Relaxed crystal structures

In3GaSe3 (Pnnm), relaxed in HSE06:
{"group": "Pnnm", "cell": {"a": 15.765, "b": 12.363, "c": 3.976}, "sites": [["In", "4g", 0.7157, 0.3458, 0], ["In", "4g", 0.8141, 0.5361, 0], ["Ga", "4g", 0.9532, 0.6536, 0], ["In", "4g", 0.4289, 0.391, 0], ["Se", "4g", 0.898, 0.8448, 0], ["Se", "4g", 0.7747, 0.1459, 0], ["Se", "4g", 0.4526, 0.1533, 0]]}

RuGaAl (Fdd2), relaxed in HSE06:
{"group": "Fdd2", "cell": {"a": 4.694, "b": 8.719, "c": 8.047}, "sites": [["Ru", "8a", 0, 0, 0], ["Al", "8a", 0, 0, 0.3259], ["Ga", "8a", 0, 0, 0.6669]]}

Hg5Ga2Se8 (P-4), relaxed in HSE06:
{"group": "P-4", "cell": {"a": 5.939, "c": 11.878}, "sites": [["Hg", "1a", 0, 0, 0], ["Hg", "1c", 0.5, 0.5, 0], ["Hg", "1d", 0.5, 0.5, 0.5], ["Hg", "2g", 0, 0.5, 0.2854], ["Ga", "2g", 0, 0.5, 0.7445], ["Se", "4h", 0.2618, 0.2391, 0.1369], ["Se", "4h", 0.2021, 0.2548, 0.6179]]}

Hg6Ga2Se9 (P-4n2), relaxed in HSE06:
{"group": "P-4n2", "cell": {"a": 12.589, "c": 6.07}, "sites": [["Hg", "4f", 0.8525, 0.6475, 0.25], ["Hg", "8i", 1.0142, 0.8227, 0.7671], ["Ga", "4g", 0.1733, 0.6733, 0.25], ["Se", "2a", 0, 0, 0], ["Se", "8i", 0.0249, 0.6508, 0.0034], ["Se", "8i", 0.1777, 0.8332, 0.4805]]}

In5Ga2AlAs8 (P-4), relaxed in HSE06:
{"group": "P-4", "cell": {"a": 5.954, "c": 11.835}, "sites": [["In", "1a", 0, 0, 0], ["In", "1c", 0.5, 0.5, 0], ["In", "1d", 0.5, 0.5, 0.5], ["In", "2g", 0, 0.5, 0.2548], ["Ga", "2g", 0, 0.5, 0.7452], ["Al", "1b", 0, 0, 0.5], ["As", "4h", 0.2635, 0.2389, 0.1324], ["As", "4h", 0.2265, 0.251, 0.6222]]}

In5Ga2AlAs8 (I-4m2), relaxed in HSE06:
{"group": "I-4m2", "cell": {"a": 8.403, "c": 11.916}, "sites": [["In", "2a", 0, 0, 0], ["In", "8h", 0.2495, 0.7495, 0.25], ["Al", "2b", 0, 0, 0.5], ["Ga", "4f", 0, 0.5, 0.0001], ["As", "8i", 0.2495, 0, 0.6152], ["As", "8i", 0.2601, 0, 0.12]]}

In8Ga3AlAs12 (I-4), relaxed in HSE06:
{"group": "I-4", "cell": {"a": 5.966, "c": 35.713}, "sites": [["Al", "2a", 0, 0, 0], ["In", "2b", 0, 0, 0.5], ["Ga", "4f", 0, 0.5, 0.0812], ["In", "4f", 0, 0.5, 0.9188], ["In", "4e", 0, 0, 0.1649], ["In", "4e", 0, 0, 0.3337], ["In", "2c", 0, 0.5, 0.25], ["Ga", "2d", 0, 0.5, 0.75], ["As", "8g", 0.2263, 0.2508, 0.0405], ["As", "8g", 0.2404, 0.735, 0.1218], ["As", "8g", 0.2606, 0.2361, 0.2094]]}

In8Ga3AlAs12 (I-4), relaxed in HSEsol:
{"group": "I-4", "cell": {"a": 5.911, "c": 35.348}, "sites": [["Al", "2a", 0, 0, 0], ["In", "2b", 0, 0, 0.5], ["Ga", "4f", 0, 0.5, 0.0813], ["In", "4f", 0, 0.5, 0.9187], ["In", "4e", 0, 0, 0.1649], ["In", "4e", 0, 0, 0.3336], ["In", "2c", 0, 0.5, 0.25], ["Ga", "2d", 0, 0.5, 0.75], ["As", "8g", 0.2266, 0.2514, 0.0406], ["As", "8g", 0.2404, 0.7349, 0.1218], ["As", "8g", 0.2605, 0.2359, 0.2095]]}

In8Ga3AlAs12 (P1), relaxed in HSE06:
{"group": "P1", "cell": {"a": 7.294, "b": 12.664, "c": 7.285, "alpha": 90, "beta": 109.31, "gamma": 90.01}, "sites": [["Al", "1a", 0.0007, 0.0799, 0.0015], ["Ga", "1a", 0.0003, 0.9194, 0.5014], ["Ga", "1a", 0.5005, 0.5797, 0.0018], ["Ga", "1a", 0.5005, 0.4195, 0.5018], ["In", "1a", 0, 0.4154, 0], ["In", "1a", 0, 0.5838, 0.4998], ["In", "1a", 0.5005, 0.9155, 0.0001], ["In", "1a", 0.5002, 0.0838, 0.4997], ["In", "1a", -0.0003, 0.7534, 0.0003], ["In", "1a", -0.0006, 0.2458, 0.5], ["In", "1a", 0.5001, 0.2531, 0.0005], ["In", "1a", 0.4998, 0.746, 0.5003], ["As", "1a", 0.3584, 0.0839, 0.1171], ["As", "1a", 0.359, 0.9154, 0.6173], ["As", "1a", 0.859, 0.5839, 0.1171], ["As", "1a", 0.8589, 0.4152, 0.6173], ["As", "1a", 0.3847, 0.4245, 0.1393], ["As", "1a", 0.3847, 0.5746, 0.6393], ["As", "1a", 0.8852, 0.9251, 0.1391], ["As", "1a", 0.8849, 0.0743, 0.6397], ["As", "1a", 0.3807, 0.7398, 0.1184], ["As", "1a", 0.3806, 0.2594, 0.6184], ["As", "1a", 0.881, 0.2395, 0.118], ["As", "1a", 0.8808, 0.7594, 0.6185]]}
